Relaxed point defects in GeInAgS4 (I-4)

Each is one defect in a periodic cell, named by the atoms that it adds and removes. Nearby atoms may have rearranged, and its site needn't be the most stable one. Unless it was free, the lattice is the bulk crystal's, which may come from another functional.

Ga in place of one Ge atom (Ag8GaGe7In8S32, charge +1), loosely relaxed in r2SCAN:
56
Lattice="-10.6642 0 0 0 -10.6642 0 -5.3321 -5.3321 11.667" pbc="T T T"
Ga -10.652 -10.01 0.017
Ge -5.35 -5.258 0.027
Ge -5.332 -0.066 0.027
In -7.903 -7.897 0.149
In -8.025 -2.774 0.226
S -0.748 -1.469 0.828
S -3.892 -9.689 1.401
S -1.439 -6.453 1.398
S -3.96 -4.141 1.384
S -6.524 -6.398 1.536
S -9.353 -4.43 1.51
S -6.695 -1.096 1.476
S -9.258 -9.381 1.583
Ag -5.19 -8.103 2.912
Ag -5.319 -2.648 2.933
Ag -10.756 -7.877 2.985
Ag -10.551 -2.846 3.035
S -9.095 -11.969 4.372
S -3.78 -11.945 4.405
S -12.238 -9.32 4.429
S -6.893 -9.28 4.411
S -3.759 -6.661 4.436
S -9.098 -6.621 4.429
S -12.292 -3.984 4.427
S -6.891 -3.987 4.399
Ge -7.991 -13.303 5.805
Ge -2.704 -13.277 5.835
In -10.662 -10.662 5.817
In -5.347 -10.614 5.832
Ge -8.007 -7.968 5.845
In -10.678 -5.309 5.824
In -5.352 -5.337 5.826
Ge -13.335 -7.993 5.859
S -6.647 -12.222 7.224
S -9.342 -9.097 7.244
S -9.351 -3.718 7.218
S -11.998 -12.219 7.253
S -4.018 -9.067 7.284
S -11.94 -6.937 7.276
S -6.663 -6.887 7.281
S -4.058 -3.723 7.252
Ag -12.997 -5.039 8.413
Ag -8.103 -10.763 8.671
Ag -13.338 -10.648 8.716
Ag -8.013 -5.294 8.691
S -6.57 -14.448 10.127
S -6.417 -9.514 10.132
S -9.708 -11.952 10.224
S -9.579 -6.65 10.186
S -11.847 -14.718 10.349
S -14.794 -12.039 10.296
S -11.87 -9.281 10.313
S -15.381 -6.824 10.883
In -8.032 -8.132 11.411
In -8.149 -13.277 11.617
Ge -5.359 -10.773 11.664

Ga in place of one Ge atom (Ag16GaGe15In16S64, charge -1), relaxed in r2SCAN:
112
Lattice="10.6642 10.6642 0 -10.6642 10.6642 0 0 10.6642 11.667" pbc="T T T"
Ge 0.005 5.329 0.001
In 2.673 7.994 0.006
In -8.024 13.294 0.049
In -2.672 13.333 0.005
Ge -5.334 15.999 0.007
Ge -0.006 16.002 0.001
In -2.637 18.699 0.047
S -1.343 4.242 1.409
S -3.999 6.435 1.414
S 1.33 6.448 1.424
S -6.654 9.543 1.407
S -1.334 9.559 1.417
S 3.998 9.566 1.42
S -4.003 11.769 1.418
S 1.327 11.775 1.415
S 6.65 11.793 1.405
S -6.664 14.902 1.421
S -1.336 14.887 1.426
S 3.997 14.899 1.416
S -4.006 17.099 1.416
S 1.34 17.089 1.407
S -9.294 11.771 1.455
S -1.376 20.231 1.457
Ag 0.02 2.666 2.867
Ag -5.329 7.991 2.906
Ag 0 7.999 2.918
Ag 5.34 7.998 2.907
Ag -5.336 13.332 2.907
Ag -0.002 13.328 2.917
Ag 5.33 13.335 2.908
Ag -0.013 18.671 2.859
S -1.558 6.669 4.42
S -3.773 9.333 4.406
S 1.556 9.34 4.421
S -6.893 12.002 4.415
S -1.553 11.998 4.426
S 3.778 12.004 4.413
S -9.105 14.672 4.412
S -3.769 14.665 4.409
S 1.564 14.668 4.412
S 6.895 14.667 4.412
S -6.887 17.341 4.418
S -1.55 17.337 4.415
S 3.777 17.334 4.419
S -3.763 20.005 4.407
S 1.563 19.981 4.398
S -1.551 22.687 4.404
Ge -2.667 8.007 5.833
Ge 2.669 8.007 5.838
In -5.332 10.67 5.831
Ge -8.001 13.337 5.827
Ge -2.67 13.331 5.836
Ge 2.664 13.329 5.832
In -10.656 15.999 5.838
In -5.331 15.998 5.833
In -0.007 15.998 5.833
In 5.334 15.995 5.834
Ge -2.663 18.666 5.825
Ge 2.661 18.664 5.832
In -5.33 21.324 5.831
In 0.002 21.328 5.801
Ge -2.659 23.998 5.833
In -0.001 10.665 5.862
S -3.996 17.563 7.25
S -1.332 19.78 7.24
S 3.995 19.77 7.248
S 1.329 22.886 7.241
S -1.358 9.113 7.263
S -4.001 12.222 7.251
S 1.348 12.227 7.264
S -6.673 14.442 7.25
S -1.338 14.438 7.251
S 3.993 14.441 7.25
S -9.332 17.568 7.256
S 1.334 17.555 7.257
S 6.665 17.56 7.252
S -6.671 19.783 7.251
S -4 22.896 7.251
S -1.339 25.111 7.256
Ag -2.666 21.328 8.74
Ag 2.664 21.329 8.741
Ag -7.998 16.002 8.751
Ag -2.67 15.993 8.75
Ag 2.671 15.998 8.755
Ag 7.991 15.995 8.755
Ag -8.012 21.314 8.792
Ag 8.004 21.35 8.794
S -1.097 12.043 10.207
S -6.426 17.33 10.243
S -1.098 17.333 10.241
S 4.236 17.337 10.246
S -9.557 19.955 10.216
S -4.217 19.998 10.242
S -1.105 22.665 10.245
S 4.223 22.667 10.234
S 1.104 25.33 10.248
S -4.228 14.668 10.251
S 1.128 14.676 10.263
S 1.11 20.001 10.253
S 6.429 19.99 10.261
S -6.423 22.676 10.253
S -4.231 25.328 10.253
S -1.12 27.988 10.255
In -2.628 13.301 11.619
In -8.03 18.687 11.62
Ga 0.001 10.665 11.666
Ge -5.331 15.997 11.656
In -2.669 18.655 11.659
Ge -5.339 21.326 11.661
Ge -0.002 21.331 11.666
Ge 5.336 21.337 11.662
In 2.671 24 11.66

Ga in place of one Ge atom (Ag16GaGe15In16S64, atomic moments summing to 0.7 μB), relaxed in r2SCAN:
112
Lattice="10.6642 10.6642 0 -10.6642 10.6642 0 0 10.6642 11.667" pbc="T T T"
Ge 0.004 5.332 0.004
In 2.666 8 0.007
Ge -5.335 10.66 0
Ge -0.003 10.666 0.004
Ge 5.332 10.67 0.001
In -8.017 13.302 0.046
In -2.67 13.327 0.007
Ge -5.337 15.996 0.011
Ge -0.006 15.997 0.004
In -2.652 18.685 0.047
Ga -0.002 21.326 0.007
S -1.337 4.23 1.417
S -4.001 6.436 1.419
S 1.329 6.445 1.426
S -6.666 9.549 1.415
S -1.335 9.559 1.424
S 4 9.564 1.425
S -4.01 11.771 1.423
S 1.325 11.775 1.422
S 6.659 11.785 1.412
S -6.666 14.897 1.424
S -1.338 14.889 1.428
S 3.995 14.894 1.422
S -4.013 17.099 1.423
S 1.331 17.099 1.418
S -9.305 11.779 1.461
S -1.372 20.217 1.462
Ag 0.017 2.665 2.887
Ag -5.332 7.994 2.909
Ag -0.001 7.997 2.924
Ag -5.337 13.332 2.918
Ag -0.003 13.329 2.923
Ag 5.329 13.327 2.911
Ag -5.33 18.663 2.92
Ag -0.009 18.672 2.881
S -1.562 6.668 4.424
S -3.772 9.333 4.41
S 1.557 9.338 4.423
S -6.894 11.999 4.42
S -1.559 12 4.426
S 3.773 12.003 4.42
S -9.099 14.671 4.416
S -3.768 14.669 4.412
S 1.564 14.668 4.416
S 6.894 14.663 4.415
S -6.895 17.339 4.423
S -1.559 17.336 4.419
S 3.774 17.334 4.422
S -3.767 20.005 4.413
S 1.566 19.987 4.406
S -1.557 22.68 4.412
Ge -2.668 8.005 5.837
Ge 2.664 8.005 5.844
In -5.332 10.668 5.835
Ge -7.999 13.334 5.834
Ge -2.67 13.334 5.838
Ge 2.662 13.33 5.838
In -10.659 15.998 5.84
In -5.332 16 5.837
In -0.007 15.998 5.835
In 5.332 15.995 5.838
Ge -2.666 18.668 5.832
Ge 2.662 18.664 5.839
In -5.334 21.325 5.838
In 0.001 21.329 5.817
Ge -2.663 23.997 5.838
In -0.003 10.666 5.856
S -1.334 19.777 7.248
S 1.329 22.891 7.25
S -1.353 9.112 7.264
S -4.004 12.229 7.255
S 1.339 12.229 7.267
S -6.67 14.44 7.254
S -1.338 14.439 7.254
S 3.991 14.441 7.256
S -9.338 17.567 7.261
S -4 17.567 7.256
S 1.332 17.556 7.26
S 6.664 17.559 7.257
S -6.674 19.78 7.259
S 3.996 19.769 7.254
S -4.003 22.896 7.256
S -1.34 25.109 7.26
Ag -7.998 15.999 8.749
Ag -2.671 15.995 8.748
Ag -2.667 21.327 8.745
Ag 2.663 21.328 8.745
Ag 2.663 15.994 8.762
Ag -8.024 21.311 8.796
Ag 8.002 21.349 8.786
Ag -2.669 26.66 8.762
S -1.106 12.033 10.214
S -6.428 17.326 10.247
S -1.1 17.328 10.245
S 4.232 17.335 10.249
S -9.556 19.955 10.225
S -4.224 19.996 10.247
S -1.105 22.664 10.248
S 4.228 22.666 10.241
S -4.228 14.67 10.253
S 1.113 14.662 10.261
S 1.106 20.001 10.253
S 6.436 19.995 10.258
S -6.434 22.666 10.252
S -4.232 25.327 10.254
S 1.105 25.334 10.251
S -1.112 27.997 10.257
In -2.638 13.311 11.624
In -8.022 18.674 11.626
Ge -5.333 15.995 11.662
In -2.665 18.66 11.663
In 2.664 23.993 11.664
